Relaxed structures from a DFT study of atomic Cl adsorbed on W(110)

They can include metastable forms and reference structures, such as a clean host or a free molecule. Learned potentials proposed many of the starting structures, and made any amorphous part.

A slab (ClW64), relaxed in rev-vdW-DF2 with the first 32 atoms held:
65
Lattice="10.9878 0 0 -3.6626 10.3594 0 0 0 22.5" pbc="T T F"
W 0 0 6
W 2.747 0 6
W 5.494 0 6
W 8.241 0 6
W -0.916 2.59 6
W 1.831 2.59 6
W 4.578 2.59 6
W 7.325 2.59 6
W -1.831 5.18 6
W 0.916 5.18 6
W 3.663 5.18 6
W 6.41 5.18 6
W -2.747 7.769 6
W 0 7.769 6
W 2.747 7.769 6
W 5.494 7.769 6
W 0.916 1.295 8.243
W 3.663 1.295 8.243
W 6.41 1.295 8.243
W 9.156 1.295 8.243
W 0 3.885 8.243
W 2.747 3.885 8.243
W 5.494 3.885 8.243
W 8.241 3.885 8.243
W -0.916 6.475 8.243
W 1.831 6.475 8.243
W 4.578 6.475 8.243
W 7.325 6.475 8.243
W -1.831 9.064 8.243
W 0.916 9.064 8.243
W 3.663 9.064 8.243
W 6.41 9.064 8.243
W 2.747 0 10.491
W 5.494 0 10.492
W 1.831 2.59 10.487
W 4.579 2.59 10.491
W 7.326 2.578 10.48
W 10.068 2.59 10.491
W -1.832 5.181 10.504
W 0.914 5.184 10.491
W 3.664 5.182 10.483
W 6.416 5.177 10.499
W -2.742 7.764 10.499
W 0.011 7.772 10.48
W 2.749 7.769 10.487
W 5.496 7.768 10.486
W 4.579 10.357 10.487
W 7.324 10.357 10.483
W 5.482 3.877 12.646
W -1.828 9.079 12.646
W 0.917 1.289 12.658
W 3.67 1.29 12.659
W 6.414 1.296 12.653
W 9.161 1.306 12.656
W 0.053 3.848 12.652
W 2.753 3.886 12.658
W 8.259 3.855 12.687
W -0.881 6.467 12.687
W 1.823 6.467 12.656
W 4.579 6.466 12.656
W 7.263 6.519 12.682
W 0.916 9.059 12.653
W 3.666 9.062 12.652
W 6.418 9.067 12.656
Cl 8.565 5.598 14.589

A slab (ClW64), relaxed in rev-vdW-DF2 with the first 32 atoms held:
65
Lattice="10.9878 0 0 -3.6626 10.3594 0 0 0 22.5" pbc="T T F"
W 0 0 6
W 2.747 0 6
W 5.494 0 6
W 8.241 0 6
W -0.916 2.59 6
W 1.831 2.59 6
W 4.578 2.59 6
W 7.325 2.59 6
W -1.831 5.18 6
W 0.916 5.18 6
W 3.663 5.18 6
W 6.41 5.18 6
W -2.747 7.769 6
W 0 7.769 6
W 2.747 7.769 6
W 5.494 7.769 6
W 0.916 1.295 8.243
W 3.663 1.295 8.243
W 6.41 1.295 8.243
W 9.156 1.295 8.243
W 0 3.885 8.243
W 2.747 3.885 8.243
W 5.494 3.885 8.243
W 8.241 3.885 8.243
W -0.916 6.475 8.243
W 1.831 6.475 8.243
W 4.578 6.475 8.243
W 7.325 6.475 8.243
W -1.831 9.064 8.243
W 0.916 9.064 8.243
W 3.663 9.064 8.243
W 6.41 9.064 8.243
W 0 0 10.492
W 8.24 -0.001 10.491
W -0.915 2.59 10.49
W 1.832 2.578 10.48
W 4.574 2.59 10.491
W 7.324 2.59 10.487
W -1.83 5.182 10.483
W 0.922 5.177 10.499
W 3.661 5.181 10.504
W 6.408 5.184 10.491
W -2.745 7.769 10.487
W 0.002 7.768 10.486
W 2.751 7.764 10.499
W 5.505 7.772 10.48
W -0.915 10.357 10.487
W 1.83 10.357 10.483
W -0.013 3.877 12.645
W 3.665 9.078 12.646
W 0.92 1.296 12.652
W 3.666 1.305 12.655
W 6.41 1.288 12.659
W 9.163 1.289 12.659
W 5.546 3.847 12.653
W 2.765 3.854 12.686
W 8.247 3.885 12.659
W -0.916 6.466 12.656
W 1.768 6.519 12.681
W 4.612 6.468 12.687
W 7.316 6.466 12.655
W -1.828 9.061 12.652
W 0.923 9.068 12.656
W 6.409 9.059 12.653
Cl 3.07 5.595 14.588
